Relaxed surfaces of OsIr (P4/mmm)

Miller indices refer to the conventional cell with roughly a = 2.7 Å, c = 11.5 Å. A slab's termination, or an adsorbate's site, needn't be the most stable one. Unless it was free, the lattice is the bulk crystal's, which may come from another functional.

A (103) slab (12 Ir and 12 Os atoms), relaxed in r2SCAN:
24
Lattice="2.7095 0 0 0 14.1172 0 0 0 21.0559" pbc="T T F"
Ir 1.355 5.497 7.247
Os 1.355 0.768 7.273
Ir 0 3.141 7.255
Ir 0 7.882 7.251
Os 1.355 10.198 7.295
Os 0 12.571 7.284
Ir 0 1.566 9.412
Ir 1.355 3.945 9.424
Os 1.355 8.662 9.388
Os 0 11.018 9.408
Os 1.355 13.345 9.37
Ir 0 6.317 9.458
Ir 0 -0.001 11.598
Ir 1.355 2.371 11.632
Ir 0 4.751 11.644
Os 0 9.416 11.648
Os 1.355 7.089 11.686
Os 1.355 11.772 11.668
Ir 1.355 0.819 13.809
Ir 0 3.176 13.801
Os 1.355 5.549 13.783
Os 0 7.863 13.772
Os 1.355 10.236 13.761
Ir 0 12.551 13.805

A (103) slab with N added as an adsorbate (36 Ir, 1 N and 36 Os atoms), relaxed in r2SCAN with the first 36 atoms held:
73
Lattice="8.1286 0 0 0 14.1172 0 0 0 21.0559" pbc="T T F"
Os 1.355 0.768 6.023
Os 4.064 0.768 6.023
Os 6.774 0.768 6.023
Ir 0 3.141 6.005
Ir 2.71 3.141 6.005
Ir 5.419 3.141 6.005
Ir 1.355 5.497 5.997
Ir 4.064 5.497 5.997
Ir 6.774 5.497 5.997
Ir 0 7.882 6.001
Ir 2.71 7.882 6.001
Ir 5.419 7.882 6.001
Os 1.355 10.198 6.045
Os 4.064 10.198 6.045
Os 6.774 10.198 6.045
Os 0 12.571 6.034
Os 2.71 12.571 6.034
Os 5.419 12.571 6.034
Os 1.355 8.662 8.138
Os 4.064 8.662 8.138
Os 6.774 8.662 8.138
Os 1.355 13.345 8.12
Os 4.064 13.345 8.12
Os 6.774 13.345 8.12
Ir 0 1.566 8.162
Ir 2.71 1.566 8.162
Ir 5.419 1.566 8.162
Ir 1.355 3.945 8.174
Ir 4.064 3.945 8.174
Ir 6.774 3.945 8.174
Ir 0 6.317 8.208
Ir 2.71 6.317 8.208
Ir 5.419 6.317 8.208
Os 0 11.018 8.158
Os 2.71 11.018 8.158
Os 5.419 11.018 8.158
Ir 0 0.004 10.341
Ir 2.71 0.004 10.341
Ir 5.419 14.114 10.335
Ir 1.355 2.372 10.381
Ir 4.061 2.366 10.378
Ir 6.777 2.366 10.378
Ir 5.419 4.749 10.389
Ir 0.008 4.765 10.409
Ir 2.702 4.765 10.409
Os 1.355 7.104 10.355
Os 0.008 9.398 10.429
Os 2.701 9.398 10.429
Os 5.419 9.419 10.385
Os 1.355 11.786 10.424
Os 4.071 11.777 10.412
Os 6.767 11.777 10.412
Os 4.035 7.096 10.451
Os 6.803 7.096 10.451
Ir 5.419 3.164 12.545
Os 4.125 5.504 12.51
Os 6.714 5.504 12.51
Os 5.419 7.867 12.527
Os 4.061 10.24 12.516
Os 6.777 10.24 12.516
Os 1.355 10.314 12.494
Ir 1.355 0.813 12.558
Ir 4.069 0.813 12.558
Ir 6.77 0.813 12.558
Ir 2.714 3.177 12.553
Ir 8.125 3.177 12.553
Os 1.355 5.451 12.583
Os 2.775 7.923 12.575
Os 8.064 7.923 12.575
Ir 2.715 12.569 12.557
Ir 5.419 12.569 12.554
Ir 8.123 12.569 12.557
N 1.355 7.079 13.616

A (103) slab with N added as an adsorbate (36 Ir, 1 N and 36 Os atoms), relaxed in r2SCAN with the first 36 atoms held:
73
Lattice="8.1286 0 0 0 14.1172 0 0 0 21.0559" pbc="T T F"
Os 1.355 0.768 6.023
Os 4.064 0.768 6.023
Os 6.774 0.768 6.023
Ir 0 3.141 6.005
Ir 2.71 3.141 6.005
Ir 5.419 3.141 6.005
Ir 1.355 5.497 5.997
Ir 4.064 5.497 5.997
Ir 6.774 5.497 5.997
Ir 0 7.882 6.001
Ir 2.71 7.882 6.001
Ir 5.419 7.882 6.001
Os 1.355 10.198 6.045
Os 4.064 10.198 6.045
Os 6.774 10.198 6.045
Os 0 12.571 6.034
Os 2.71 12.571 6.034
Os 5.419 12.571 6.034
Os 1.355 8.662 8.138
Os 4.064 8.662 8.138
Os 6.774 8.662 8.138
Os 1.355 13.345 8.12
Os 4.064 13.345 8.12
Os 6.774 13.345 8.12
Ir 0 1.566 8.162
Ir 2.71 1.566 8.162
Ir 5.419 1.566 8.162
Ir 1.355 3.945 8.174
Ir 4.064 3.945 8.174
Ir 6.774 3.945 8.174
Ir 0 6.317 8.208
Ir 2.71 6.317 8.208
Ir 5.419 6.317 8.208
Os 0 11.018 8.158
Os 2.71 11.018 8.158
Os 5.419 11.018 8.158
Ir 0 14.112 10.339
Ir 2.706 14.109 10.342
Ir 5.422 14.109 10.342
Ir 1.347 2.379 10.39
Ir 4.065 2.365 10.36
Ir 6.782 2.379 10.39
Ir 0.002 4.744 10.352
Ir 2.69 4.746 10.417
Ir 5.44 4.747 10.418
Os 1.342 7.073 10.448
Os 4.064 7.092 10.427
Os 6.787 7.073 10.448
Os 0 9.413 10.411
Os 2.716 9.412 10.398
Os 5.412 9.412 10.398
Os 1.355 11.778 10.41
Os 4.064 11.766 10.414
Os 6.775 11.778 10.409
Ir 2.756 3.129 12.536
Ir 5.371 3.129 12.536
Os 4.065 5.543 12.537
Os 0.001 7.948 12.51
Os 2.714 7.873 12.527
Os 5.415 7.874 12.526
Os 1.359 10.242 12.508
Os 4.064 10.244 12.508
Os 6.769 10.242 12.508
Ir 1.352 0.806 12.559
Ir 4.064 0.801 12.554
Ir 6.777 0.806 12.559
Ir 8.127 3.098 12.622
Os 1.431 5.576 12.578
Os 6.701 5.577 12.578
Ir 0 12.542 12.554
Ir 2.715 12.551 12.552
Ir 5.414 12.551 12.552
N 0.001 4.812 13.624

A (103) slab with O added as an adsorbate (36 Ir, 1 O and 36 Os atoms), relaxed in r2SCAN with the first 36 atoms held:
73
Lattice="8.1286 0 0 0 14.1172 0 0 0 21.0559" pbc="T T F"
Os 1.355 0.768 6.023
Os 4.064 0.768 6.023
Os 6.774 0.768 6.023
Ir 0 3.141 6.005
Ir 2.71 3.141 6.005
Ir 5.419 3.141 6.005
Ir 1.355 5.497 5.997
Ir 4.064 5.497 5.997
Ir 6.774 5.497 5.997
Ir 0 7.882 6.001
Ir 2.71 7.882 6.001
Ir 5.419 7.882 6.001
Os 1.355 10.198 6.045
Os 4.064 10.198 6.045
Os 6.774 10.198 6.045
Os 0 12.571 6.034
Os 2.71 12.571 6.034
Os 5.419 12.571 6.034
Os 1.355 8.662 8.138
Os 4.064 8.662 8.138
Os 6.774 8.662 8.138
Os 1.355 13.345 8.12
Os 4.064 13.345 8.12
Os 6.774 13.345 8.12
Ir 0 1.566 8.162
Ir 2.71 1.566 8.162
Ir 5.419 1.566 8.162
Ir 1.355 3.945 8.174
Ir 4.064 3.945 8.174
Ir 6.774 3.945 8.174
Ir 0 6.317 8.208
Ir 2.71 6.317 8.208
Ir 5.419 6.317 8.208
Os 0 11.018 8.158
Os 2.71 11.018 8.158
Os 5.419 11.018 8.158
Ir 2.71 0.011 10.34
Os 2.71 9.422 10.309
Ir 5.421 14.115 10.345
Ir 8.127 14.115 10.345
Ir 1.355 2.377 10.381
Ir 4.064 2.377 10.381
Ir 6.774 2.373 10.374
Ir -0.001 4.744 10.393
Ir 2.71 4.749 10.394
Ir 5.42 4.744 10.393
Os 6.774 7.088 10.436
Os 0.03 9.426 10.426
Os 5.389 9.426 10.426
Os 1.366 11.751 10.441
Os 4.053 11.751 10.441
Os 6.774 11.781 10.395
Os 1.369 7.112 10.46
Os 4.05 7.112 10.46
Ir 2.71 3.167 12.549
Os 6.774 5.529 12.53
Os 1.35 5.55 12.534
Os 4.069 5.55 12.534
Os 5.46 7.835 12.51
Os 8.088 7.835 12.51
Os 6.774 10.231 12.521
Ir 2.71 12.624 12.541
Ir 1.342 0.824 12.559
Ir 4.077 0.824 12.559
Ir 6.774 0.824 12.556
Ir 5.422 3.17 12.552
Ir 8.126 3.17 12.552
Os 2.71 7.753 12.59
Os 1.276 10.279 12.568
Os 4.143 10.279 12.568
Ir 0.01 12.553 12.551
Ir 5.409 12.553 12.551
O 2.71 9.435 13.701

A (103) slab with O added as an adsorbate (36 Ir, 1 O and 36 Os atoms), relaxed in r2SCAN with the first 36 atoms held:
73
Lattice="8.1286 0 0 0 14.1172 0 0 0 21.0559" pbc="T T F"
Os 1.355 0.768 6.023
Os 4.064 0.768 6.023
Os 6.774 0.768 6.023
Ir 0 3.141 6.005
Ir 2.71 3.141 6.005
Ir 5.419 3.141 6.005
Ir 1.355 5.497 5.997
Ir 4.064 5.497 5.997
Ir 6.774 5.497 5.997
Ir 0 7.882 6.001
Ir 2.71 7.882 6.001
Ir 5.419 7.882 6.001
Os 1.355 10.198 6.045
Os 4.064 10.198 6.045
Os 6.774 10.198 6.045
Os 0 12.571 6.034
Os 2.71 12.571 6.034
Os 5.419 12.571 6.034
Os 1.355 8.662 8.138
Os 4.064 8.662 8.138
Os 6.774 8.662 8.138
Os 1.355 13.345 8.12
Os 4.064 13.345 8.12
Os 6.774 13.345 8.12
Ir 0 1.566 8.162
Ir 2.71 1.566 8.162
Ir 5.419 1.566 8.162
Ir 1.355 3.945 8.174
Ir 4.064 3.945 8.174
Ir 6.774 3.945 8.174
Ir 0 6.317 8.208
Ir 2.71 6.317 8.208
Ir 5.419 6.317 8.208
Os 0 11.018 8.158
Os 2.71 11.018 8.158
Os 5.419 11.018 8.158
Ir 0 0.001 10.342
Ir 2.709 -0.001 10.344
Ir 5.42 -0.001 10.344
Ir 1.357 2.381 10.385
Ir 4.064 2.376 10.378
Ir 6.771 2.381 10.385
Ir 0 4.752 10.399
Ir 2.706 4.755 10.387
Ir 5.422 4.755 10.387
Os 1.35 7.088 10.438
Os 4.064 7.093 10.437
Os 6.779 7.088 10.438
Os 0 9.424 10.367
Os 2.7 9.423 10.4
Os 5.429 9.423 10.4
Os 1.357 11.782 10.415
Os 4.064 11.783 10.41
Os 6.772 11.782 10.415
Ir 0 3.125 12.543
Ir 2.703 3.19 12.544
Ir 5.425 3.19 12.544
Os 4.064 5.542 12.515
Os 2.746 7.897 12.518
Os 5.382 7.897 12.518
Os 1.35 10.227 12.501
Os 4.064 10.237 12.507
Os 6.779 10.227 12.501
Ir 1.362 0.816 12.559
Ir 4.064 0.826 12.554
Ir 6.767 0.816 12.559
Os 1.381 5.561 12.595
Os 6.748 5.561 12.595
Os 0 7.879 12.587
Ir 0 12.55 12.552
Ir 2.708 12.553 12.554
Ir 5.421 12.553 12.554
O 0 6.304 13.908
